Relaxed structures from a DFT study of Cu on Mo's site at the 1/2⟨111⟩ screw dislocation in Mo (Im-3m)

They can include metastable forms and reference structures, such as a clean host or a free molecule. Learned potentials proposed many of the starting structures, and made any amorphous part.

The defect in the dipole's cell (CuMo692), relaxed in PBEsol with the first 510 atoms held:
693
Lattice="26.8772 -24.396 1.3538 26.8772 24.396 -1.3538 0 0 8.1315" pbc="T T T"
Mo 27.551 21.079 -1.038
Mo 37.763 12.198 -0.619
Mo 14.741 12.197 -0.55
Mo 18.612 9.994 -0.378
Mo 18.611 14.401 -0.379
Mo 33.944 14.419 -0.445
Mo 18.619 5.584 -0.28
Mo 22.465 7.778 -0.258
Mo 30.125 7.75 -0.296
Mo 26.304 9.98 -0.275
Mo 22.466 12.197 -0.3
Mo 30.128 12.197 -0.337
Mo 26.304 14.414 -0.275
Mo 22.464 16.616 -0.258
Mo 30.125 16.645 -0.294
Mo 26.291 5.543 -0.197
Mo 26.291 18.851 -0.195
Mo 30.104 21.093 -0.162
Mo 18.591 1.157 -0.052
Mo 9.552 3.385 -0.087
Mo 22.445 3.35 -0.132
Mo 26.25 1.105 -0.048
Mo 26.25 23.29 -0.046
Mo 9.573 7.785 0.066
Mo 18.54 -3.298 0.217
Mo 14.756 -1.093 0.219
Mo 13.46 5.582 0.335
Mo 13.452 9.99 0.295
Mo 36.489 14.414 0.348
Mo 4.481 -1.073 0.375
Mo 50.574 -1.123 0.409
Mo 14.707 -5.544 0.492
Mo 8.275 1.167 0.533
Mo 17.328 7.789 0.514
Mo 17.321 12.197 0.467
Mo 32.672 12.197 0.495
Mo 32.671 16.646 0.538
Mo 37.745 -9.991 0.606
Mo 4.43 3.369 0.609
Mo 21.183 9.991 0.593
Mo 28.854 9.975 0.601
Mo 25.027 12.197 0.622
Mo 21.183 14.403 0.593
Mo 28.854 14.42 0.602
Mo 10.887 -7.77 0.749
Mo 13.476 1.164 0.683
Mo 17.332 3.379 0.684
Mo 28.844 5.531 0.683
Mo 21.181 5.573 0.682
Mo 25.023 7.767 0.661
Mo 25.022 16.627 0.661
Mo 21.18 18.821 0.681
Mo 28.843 18.864 0.685
Mo 10.882 -3.336 0.824
Mo 24.998 3.333 0.777
Mo 8.274 5.585 0.841
Mo 24.997 21.062 0.779
Mo 24.946 -1.106 0.948
Mo 21.143 1.14 0.86
Mo 7.066 -5.528 0.996
Mo 28.752 -3.35 1.032
Mo 17.288 -1.068 1.019
Mo 24.905 -18.852 1.096
Mo 24.905 -5.544 1.097
Mo 21.092 -3.304 1.065
Mo 12.16 3.405 1.129
Mo 12.16 7.783 1.13
Mo 32.578 -18.811 1.182
Mo 21.071 -16.646 1.194
Mo 28.732 -16.617 1.158
Mo 24.893 -14.415 1.175
Mo 21.069 -12.198 1.237
Mo 28.731 -12.198 1.2
Mo 24.893 -9.98 1.175
Mo 21.071 -7.75 1.196
Mo 28.732 -7.779 1.159
Mo 49.321 -3.351 1.222
Mo 7.031 -1.067 1.238
Mo 32.585 -14.402 1.279
Mo 17.252 -9.977 1.346
Mo 32.585 -9.994 1.279
Mo 17.254 -5.528 1.26
Mo 16.033 9.992 1.327
Mo 35.216 12.198 1.302
Mo 16.033 14.403 1.326
Mo 35.217 16.638 1.335
Mo 36.455 -12.198 1.45
Mo 13.438 -3.337 1.432
Mo 3.176 1.141 1.397
Mo 16.046 5.584 1.418
Mo 31.4 9.973 1.448
Mo 31.4 14.422 1.449
Mo 13.434 -12.198 1.52
Mo 13.433 -7.771 1.506
Mo 19.9 7.787 1.502
Mo 23.747 9.985 1.53
Mo 19.897 12.197 1.456
Mo 27.58 12.197 1.513
Mo 23.747 14.409 1.53
Mo 19.899 16.607 1.502
Mo 31.394 18.871 1.538
Mo 40.328 -9.991 1.648
Mo 10.846 1.166 1.581
Mo 6.988 3.379 1.576
Mo 19.891 3.368 1.649
Mo 23.737 5.558 1.61
Mo 27.576 7.757 1.552
Mo 27.576 16.637 1.553
Mo 23.736 18.836 1.611
Mo 16.045 1.166 1.726
Mo 27.551 3.316 1.671
Mo 27.551 21.079 1.672
Mo 27.5 -23.273 1.845
Mo 9.613 -5.544 1.763
Mo 27.5 -1.123 1.845
Mo 23.697 1.122 1.766
Mo 23.645 -21.079 1.938
Mo 23.645 -3.317 1.94
Mo 19.838 -1.074 1.882
Mo 10.861 5.582 1.923
Mo 27.46 -18.837 2
Mo 27.46 -5.559 2.001
Mo 5.78 -3.297 2.04
Mo 9.564 -1.092 2.039
Mo 23.621 -16.638 2.058
Mo 31.297 -16.608 2.109
Mo 27.449 -14.409 2.081
Mo 23.616 -12.198 2.098
Mo 27.449 -9.986 2.081
Mo 23.62 -7.758 2.059
Mo 31.297 -7.788 2.109
Mo 19.802 -5.525 2.075
Mo 15.989 -3.308 2.129
Mo 37.763 12.198 2.091
Mo 19.796 -14.423 2.162
Mo 31.3 -12.198 2.155
Mo 19.796 -9.974 2.163
Mo 1.927 -1.089 2.201
Mo 14.747 7.785 2.193
Mo 14.741 12.197 2.161
Mo 35.164 -14.403 2.285
Mo 15.981 -12.198 2.309
Mo 35.163 -9.993 2.284
Mo 15.98 -7.759 2.277
Mo 51.823 1.105 2.303
Mo 5.729 1.157 2.31
Mo 14.768 3.384 2.347
Mo 18.612 9.994 2.332
Mo 18.611 14.401 2.332
Mo 33.944 14.419 2.266
Mo 18.619 5.584 2.431
Mo 30.125 7.75 2.415
Mo 26.304 9.98 2.436
Mo 22.466 12.197 2.411
Mo 30.128 12.197 2.373
Mo 26.304 14.414 2.436
Mo 30.125 16.645 2.417
Mo 39.037 -12.198 2.483
Mo 12.16 -9.986 2.483
Mo 12.16 -5.555 2.483
Mo 12.159 -1.109 2.486
Mo 26.291 5.543 2.514
Mo 22.465 7.778 2.452
Mo 22.464 16.616 2.452
Mo 26.291 18.851 2.515
Mo 30.104 21.093 2.549
Mo 9.552 3.385 2.624
Mo 22.445 3.35 2.579
Mo 26.25 1.105 2.663
Mo 18.591 1.157 2.659
Mo 26.25 23.29 2.665
Mo 26.199 -21.062 2.832
Mo 8.331 -3.307 2.838
Mo 26.198 -3.333 2.834
Mo 22.392 -1.089 2.766
Mo 9.573 7.785 2.777
Mo 22.353 -18.865 2.926
Mo 30.016 -18.822 2.929
Mo 26.174 -16.628 2.949
Mo 26.174 -7.768 2.95
Mo 30.016 -5.574 2.929
Mo 22.352 -5.531 2.928
Mo 18.54 -3.298 2.928
Mo 14.756 -1.093 2.93
Mo 22.342 -14.42 3.009
Mo 30.013 -14.404 3.018
Mo 26.17 -12.198 2.989
Mo 22.342 -9.975 3.01
Mo 30.013 -9.992 3.018
Mo 13.46 5.582 3.046
Mo 13.452 9.99 3.005
Mo 33.869 -16.606 3.099
Mo 18.525 -12.198 3.116
Mo 33.875 -12.198 3.144
Mo 18.525 -7.75 3.074
Mo 4.481 -1.073 3.086
Mo 50.574 -1.123 3.12
Mo 36.489 14.414 3.059
Mo 14.707 -5.544 3.203
Mo 8.275 1.167 3.243
Mo 17.328 7.789 3.224
Mo 17.321 12.197 3.178
Mo 32.672 12.197 3.205
Mo 32.671 16.646 3.249
Mo 37.745 -14.406 3.317
Mo 14.708 -9.982 3.263
Mo 37.745 -9.991 3.316
Mo 4.43 3.369 3.32
Mo 21.183 9.991 3.303
Mo 28.854 9.975 3.312
Mo 25.027 12.197 3.332
Mo 21.183 14.403 3.303
Mo 28.854 14.42 3.313
Mo 13.476 1.164 3.394
Mo 17.332 3.379 3.394
Mo 28.844 5.531 3.393
Mo 21.181 5.573 3.393
Mo 25.023 7.767 3.371
Mo 25.022 16.627 3.372
Mo 21.18 18.821 3.392
Mo 28.844 18.864 3.396
Mo 10.887 -7.77 3.459
Mo 10.882 -3.336 3.535
Mo 24.998 3.333 3.488
Mo 24.997 21.062 3.489
Mo 21.143 1.14 3.571
Mo 8.274 5.585 3.552
Mo 28.753 -21.045 3.743
Mo 7.066 -5.528 3.707
Mo 28.752 -3.35 3.743
Mo 17.288 -1.068 3.73
Mo 24.946 -1.106 3.658
Mo 24.905 -18.852 3.806
Mo 24.905 -5.544 3.808
Mo 21.092 -3.304 3.775
Mo 12.16 3.405 3.839
Mo 12.16 7.783 3.84
Mo 32.578 -18.811 3.893
Mo 21.071 -16.646 3.905
Mo 28.732 -16.617 3.869
Mo 24.893 -14.415 3.885
Mo 21.069 -12.198 3.948
Mo 28.731 -12.198 3.911
Mo 24.893 -9.98 3.886
Mo 21.071 -7.75 3.906
Mo 28.732 -7.779 3.869
Mo 49.321 -3.351 3.932
Mo 7.031 -1.067 3.949
Mo 32.585 -14.402 3.989
Mo 32.585 -9.994 3.989
Mo 17.254 -5.528 3.97
Mo 16.033 9.992 4.037
Mo 35.216 12.198 4.013
Mo 16.033 14.403 4.036
Mo 35.217 16.638 4.045
Mo 17.253 -9.977 4.056
Mo 13.438 -3.337 4.143
Mo 3.176 1.141 4.108
Mo 16.046 5.584 4.129
Mo 13.434 -12.198 4.23
Mo 36.455 -12.198 4.161
Mo 13.433 -7.771 4.217
Mo 19.9 7.787 4.213
Mo 23.747 9.985 4.24
Mo 31.4 9.973 4.158
Mo 19.897 12.197 4.166
Mo 27.58 12.197 4.223
Mo 23.747 14.409 4.24
Mo 31.4 14.422 4.159
Mo 19.899 16.607 4.212
Mo 31.394 18.871 4.248
Mo 10.846 1.166 4.292
Mo 6.988 3.379 4.286
Mo 23.737 5.558 4.321
Mo 27.576 7.757 4.262
Mo 27.576 16.637 4.264
Mo 23.736 18.836 4.321
Mo 40.328 -9.991 4.359
Mo 16.045 1.166 4.437
Mo 27.551 3.316 4.381
Mo 19.891 3.368 4.359
Mo 27.551 21.079 4.383
Mo 9.613 -5.544 4.473
Mo 23.697 1.122 4.476
Mo 27.5 -23.273 4.556
Mo 23.645 -21.079 4.649
Mo 19.838 -1.074 4.593
Mo 27.5 -1.123 4.556
Mo 10.861 5.582 4.634
Mo 27.46 -18.837 4.71
Mo 27.46 -5.559 4.711
Mo 23.645 -3.317 4.651
Mo 9.564 -1.092 4.749
Mo 23.621 -16.638 4.768
Mo 31.297 -16.608 4.82
Mo 27.449 -14.409 4.792
Mo 23.616 -12.198 4.809
Mo 27.449 -9.986 4.792
Mo 23.62 -7.758 4.77
Mo 31.297 -7.788 4.819
Mo 19.802 -5.525 4.785
Mo 5.78 -3.298 4.751
Mo 15.989 -3.308 4.839
Mo 37.763 12.198 4.802
Mo 19.796 -14.423 4.873
Mo 31.3 -12.198 4.865
Mo 19.796 -9.974 4.874
Mo 1.927 -1.089 4.911
Mo 14.747 7.785 4.903
Mo 14.741 12.197 4.871
Mo 35.164 -14.403 4.996
Mo 15.981 -12.198 5.019
Mo 35.163 -9.993 4.995
Mo 15.98 -7.759 4.987
Mo 51.823 1.105 5.013
Mo 5.729 1.157 5.021
Mo 18.612 9.994 5.043
Mo 18.611 14.401 5.042
Mo 33.944 14.419 4.976
Mo 14.768 3.384 5.058
Mo 18.619 5.584 5.141
Mo 30.125 7.75 5.125
Mo 26.304 9.98 5.146
Mo 22.466 12.197 5.121
Mo 30.128 12.197 5.084
Mo 26.304 14.414 5.146
Mo 30.125 16.645 5.127
Mo 39.037 -12.198 5.193
Mo 12.16 -9.986 5.193
Mo 12.16 -5.555 5.193
Mo 12.159 -1.109 5.196
Mo 26.291 5.543 5.224
Mo 22.465 7.778 5.163
Mo 22.464 16.616 5.163
Mo 26.291 18.851 5.226
Mo 9.552 3.385 5.334
Mo 22.445 3.35 5.289
Mo 30.104 21.093 5.259
Mo 26.25 1.105 5.373
Mo 18.591 1.157 5.369
Mo 26.25 23.29 5.375
Mo 26.199 -21.062 5.543
Mo 8.331 -3.307 5.549
Mo 26.198 -3.333 5.544
Mo 22.392 -1.089 5.476
Mo 9.573 7.785 5.487
Mo 22.353 -18.865 5.636
Mo 30.016 -18.822 5.64
Mo 30.016 -5.574 5.639
Mo 22.352 -5.531 5.639
Mo 18.54 -3.298 5.638
Mo 14.756 -1.093 5.64
Mo 26.174 -16.628 5.66
Mo 22.342 -14.42 5.719
Mo 30.013 -14.404 5.729
Mo 26.17 -12.198 5.7
Mo 22.342 -9.975 5.72
Mo 30.013 -9.992 5.729
Mo 26.174 -7.768 5.661
Mo 13.452 9.99 5.716
Mo 33.869 -16.606 5.809
Mo 18.525 -12.198 5.827
Mo 18.525 -7.75 5.785
Mo 4.481 -1.073 5.796
Mo 50.574 -1.123 5.83
Mo 13.46 5.582 5.756
Mo 36.489 14.414 5.769
Mo 33.875 -12.198 5.854
Mo 14.707 -5.544 5.913
Mo 17.328 7.789 5.935
Mo 17.321 12.197 5.888
Mo 32.672 12.197 5.916
Mo 37.745 -14.406 6.027
Mo 14.708 -9.982 5.973
Mo 37.745 -9.991 6.027
Mo 8.275 1.167 5.954
Mo 4.43 3.369 6.03
Mo 21.183 9.991 6.014
Mo 28.854 9.975 6.022
Mo 25.027 12.197 6.043
Mo 21.183 14.403 6.014
Mo 28.854 14.42 6.024
Mo 32.671 16.646 5.96
Mo 13.476 1.164 6.105
Mo 17.332 3.379 6.105
Mo 28.844 5.531 6.104
Mo 21.181 5.573 6.103
Mo 25.023 7.767 6.082
Mo 25.022 16.627 6.083
Mo 21.18 18.821 6.103
Mo 28.844 18.864 6.107
Mo 10.887 -7.77 6.17
Mo 10.882 -3.336 6.245
Mo 24.998 3.333 6.198
Mo 24.997 21.062 6.2
Mo 21.143 1.14 6.281
Mo 8.274 5.585 6.262
Mo 7.066 -5.528 6.417
Mo 17.288 -1.068 6.44
Mo 24.946 -1.106 6.369
Mo 28.753 -21.045 6.454
Mo 24.905 -18.852 6.517
Mo 24.905 -5.544 6.518
Mo 28.752 -3.35 6.453
Mo 21.092 -3.304 6.486
Mo 32.578 -18.811 6.603
Mo 21.071 -16.646 6.615
Mo 28.732 -16.617 6.579
Mo 24.893 -14.415 6.596
Mo 28.731 -12.198 6.621
Mo 24.893 -9.98 6.596
Mo 21.071 -7.75 6.617
Mo 28.732 -7.779 6.58
Mo 49.321 -3.351 6.643
Mo 12.16 3.405 6.55
Mo 12.16 7.783 6.551
Mo 32.585 -14.402 6.7
Mo 21.069 -12.198 6.658
Mo 32.585 -9.994 6.7
Mo 17.254 -5.528 6.681
Mo 7.031 -1.067 6.659
Mo 16.033 9.992 6.748
Mo 35.216 12.198 6.724
Mo 16.033 14.403 6.747
Mo 17.253 -9.977 6.767
Mo 3.176 1.141 6.819
Mo 16.046 5.584 6.839
Mo 35.217 16.638 6.756
Mo 13.434 -12.198 6.941
Mo 36.455 -12.198 6.871
Mo 13.433 -7.771 6.927
Mo 13.438 -3.337 6.854
Mo 19.9 7.787 6.924
Mo 31.4 9.973 6.869
Mo 19.897 12.197 6.877
Mo 27.58 12.197 6.934
Mo 31.4 14.422 6.87
Mo 19.899 16.607 6.923
Mo 10.846 1.166 7.003
Mo 6.988 3.379 6.997
Mo 23.737 5.558 7.032
Mo 27.576 7.757 6.973
Mo 23.747 9.985 6.951
Mo 23.747 14.409 6.951
Mo 27.576 16.637 6.974
Mo 23.736 18.836 7.032
Mo 31.394 18.871 6.959
Mo 40.328 -9.991 7.069
Mo 16.045 1.166 7.148
Mo 27.551 3.316 7.092
Mo 19.891 3.368 7.07
Mo 9.613 -5.544 7.184
Mo 23.697 1.122 7.187
Mo 27.5 -23.273 7.266
Mo 19.838 -1.074 7.304
Mo 27.5 -1.123 7.266
Mo 10.861 5.582 7.345
Mo 23.645 -21.079 7.359
Mo 27.46 -18.837 7.421
Mo 27.46 -5.559 7.421
Mo 23.645 -3.317 7.361
Mo 23.621 -16.638 7.479
Mo 31.297 -16.608 7.53
Mo 27.449 -14.409 7.502
Mo 23.616 -12.198 7.519
Mo 27.449 -9.986 7.502
Mo 23.62 -7.758 7.48
Mo 31.297 -7.788 7.529
Mo 19.802 -5.525 7.496
Mo 5.78 -3.297 7.462
Mo 15.989 -3.308 7.55
Mo 9.564 -1.092 7.46
Mo 19.796 -14.423 7.583
Mo 31.3 -12.198 7.575
Mo 19.796 -9.974 7.584
Mo 1.927 -1.089 7.622
Mo 14.747 7.785 7.614
Mo 35.164 -14.403 7.705
Mo 15.981 -12.198 7.729
Mo 35.163 -9.993 7.705
Mo 15.98 -7.759 7.698
Mo 51.823 1.105 7.724
Mo 5.729 1.157 7.732
Mo 14.768 3.384 7.769
Mo 39.037 -12.198 7.903
Mo 12.16 -9.986 7.904
Mo 12.16 -5.555 7.904
Mo 12.159 -1.109 7.907
Mo 22.392 -1.089 8.187
Mo 26.199 -21.062 8.253
Mo 22.353 -18.865 8.346
Mo 30.016 -5.574 8.349
Mo 22.352 -5.531 8.349
Mo 8.33 -3.307 8.26
Mo 26.198 -3.333 8.254
Mo 30.016 -18.822 8.35
Mo 26.174 -16.628 8.37
Mo 22.342 -14.42 8.429
Mo 30.013 -14.404 8.439
Mo 26.17 -12.198 8.41
Mo 22.342 -9.975 8.43
Mo 30.013 -9.992 8.439
Mo 26.174 -7.768 8.371
Mo 33.869 -16.606 8.519
Mo 18.525 -12.198 8.537
Mo 18.525 -7.75 8.495
Mo 33.875 -12.198 8.564
Mo 37.745 -14.406 8.737
Mo 14.708 -9.982 8.684
Mo 28.753 -21.045 9.164
Mo 33.946 9.973 -0.441
Mo 30.103 3.303 -0.158
Mo 44.128 5.522 -0.11
Mo 40.35 3.308 0.028
Mo 40.309 7.759 0.149
Mo 33.868 -3.375 0.229
Mo 37.752 -1.082 0.24
Mo 46.765 -3.369 0.285
Mo 42.922 -1.161 0.342
Mo 36.496 5.526 0.424
Mo 36.491 9.978 0.353
Mo 46.718 1.071 0.514
Mo 32.674 7.747 0.543
Mo 37.739 -5.57 0.569
Mo 32.655 3.294 0.7
Mo 42.882 3.3 0.734
Mo 46.679 5.523 0.711
Mo 41.62 -7.781 0.831
Mo 36.446 1.089 0.755
Mo 28.803 1.088 0.85
Mo 42.853 7.751 0.913
Mo 41.634 -3.36 0.981
Mo 32.607 -1.158 0.967
Mo 45.492 -5.585 1.067
Cu 39.03 1.188 1.145
Mo 39.036 5.542 1.13
Mo 39.037 9.98 1.129
Mo 32.581 -5.583 1.184
Mo 17.251 -14.421 1.342
Mo 36.44 -3.358 1.269
Mo 45.466 -1.159 1.285
Mo 35.221 7.751 1.345
Mo 36.453 -7.781 1.421
Mo 49.271 1.087 1.404
Mo 41.623 1.085 1.49
Mo 35.191 3.302 1.52
Mo 31.395 5.523 1.544
Mo 45.418 3.293 1.553
Mo 40.334 -5.571 1.682
Mo 31.356 1.072 1.74
Mo 41.576 5.525 1.834
Mo 44.202 -7.788 1.862
Mo 35.152 -1.16 1.91
Mo 41.583 9.978 1.905
Mo 31.308 -3.368 1.968
Mo 44.205 -3.375 2.023
Mo 40.321 -1.084 2.008
Mo 37.765 7.759 2.11
Mo 35.156 -5.578 2.199
Mo 48.023 -1.143 2.207
Mo 37.72 3.31 2.233
Mo 44.162 1.064 2.343
Mo 33.945 9.975 2.269
Mo 47.97 3.302 2.412
Mo 33.945 5.522 2.367
Mo 39.037 -7.778 2.481
Mo 39.045 -3.383 2.484
Mo 33.894 1.064 2.623
Mo 30.103 3.303 2.553
Mo 44.126 5.522 2.599
Mo 40.281 3.277 2.725
Mo 42.917 -5.579 2.761
Mo 30.054 -1.142 2.757
Mo 33.869 -3.377 2.935
Mo 37.723 -1.148 2.948
Mo 40.308 7.759 2.859
Mo 46.765 -3.37 2.995
Mo 42.906 -1.159 3.043
Mo 18.522 -16.649 3.066
Mo 33.871 -7.788 3.1
Mo 36.488 5.541 3.139
Mo 36.49 9.979 3.063
Mo 46.72 1.071 3.222
Mo 37.74 -5.569 3.275
Mo 32.674 7.748 3.254
Mo 32.65 3.295 3.415
Mo 42.86 3.296 3.446
Mo 46.678 5.523 3.421
Mo 41.622 -7.782 3.541
Mo 36.402 1.079 3.463
Mo 28.803 1.088 3.56
Mo 42.852 7.751 3.624
Mo 41.636 -3.369 3.677
Mo 32.604 -1.157 3.679
Mo 45.492 -5.584 3.778
Mo 39.032 5.535 3.838
Mo 39.037 9.981 3.84
Mo 32.582 -5.583 3.895
Mo 38.982 1.11 3.858
Mo 36.433 -3.376 3.983
Mo 45.469 -1.158 3.991
Mo 17.251 -14.423 4.052
Mo 36.452 -7.782 4.131
Mo 49.27 1.088 4.115
Mo 35.22 7.753 4.056
Mo 41.614 1.079 4.217
Mo 35.198 3.3 4.232
Mo 45.415 3.292 4.26
Mo 31.395 5.524 4.255
Mo 40.335 -5.577 4.396
Mo 31.354 1.072 4.454
Mo 41.573 5.519 4.533
Mo 44.202 -7.789 4.573
Mo 35.146 -1.174 4.629
Mo 41.582 9.978 4.615
Mo 31.31 -3.368 4.679
Mo 44.203 -3.376 4.731
Mo 40.354 -1.161 4.723
Mo 37.765 7.76 4.821
Mo 35.157 -5.58 4.911
Mo 48.023 -1.144 4.918
Mo 37.749 3.321 4.932
Mo 44.168 1.06 5.044
Mo 33.946 9.974 4.98
Mo 47.971 3.304 5.122
Mo 33.946 5.524 5.079
Mo 39.037 -7.779 5.192
Mo 39.037 -3.397 5.191
Mo 33.908 1.061 5.339
Mo 30.103 3.304 5.264
Mo 44.127 5.524 5.308
Mo 42.917 -5.581 5.472
Mo 30.052 -1.143 5.467
Mo 40.327 3.32 5.461
Mo 40.309 7.759 5.569
Mo 33.871 -3.376 5.651
Mo 46.764 -3.369 5.706
Mo 37.72 -1.162 5.654
Mo 18.523 -16.649 5.776
Mo 33.871 -7.788 5.81
Mo 42.93 -1.176 5.753
Mo 36.492 9.979 5.775
Mo 46.72 1.071 5.931
Mo 36.501 5.52 5.856
Mo 37.738 -5.577 5.987
Mo 32.673 7.748 5.965
Mo 32.659 3.293 6.125
Mo 46.679 5.523 6.131
Mo 36.463 1.08 6.165
Mo 42.876 3.3 6.155
Mo 41.622 -7.783 6.252
Mo 28.804 1.087 6.272
Mo 42.854 7.752 6.333
Mo 41.641 -3.377 6.398
Mo 32.606 -1.157 6.393
Mo 45.492 -5.584 6.488
Mo 32.582 -5.583 6.606
Mo 39.085 1.106 6.56
Mo 39.041 5.536 6.553
Mo 39.038 9.981 6.55
Mo 36.438 -3.368 6.705
Mo 45.47 -1.158 6.705
Mo 17.25 -14.423 6.763
Mo 36.452 -7.782 6.842
Mo 49.271 1.088 6.826
Mo 35.222 7.751 6.765
Mo 41.674 1.075 6.915
Mo 35.213 3.298 6.94
Mo 45.423 3.294 6.97
Mo 31.396 5.523 6.965
Mo 40.333 -5.57 7.108
Mo 31.354 1.072 7.162
Mo 44.202 -7.788 7.283
Mo 35.168 -1.159 7.339
Mo 41.586 5.54 7.251
Mo 41.584 9.979 7.327
Mo 31.308 -3.369 7.389
Mo 44.205 -3.378 7.448
Mo 40.353 -1.155 7.427
Mo 37.766 7.759 7.531
Mo 35.156 -5.578 7.622
Mo 48.021 -1.143 7.628
Mo 37.79 3.279 7.668
Mo 44.18 1.063 7.762
Mo 47.971 3.302 7.833
Mo 33.947 5.523 7.788
Mo 39.037 -7.778 7.902
Mo 39.029 -3.384 7.899
Mo 33.911 1.064 8.041
Mo 42.917 -5.58 8.183
Mo 30.052 -1.143 8.178
Mo 18.522 -16.648 8.487
Mo 33.872 -7.787 8.521
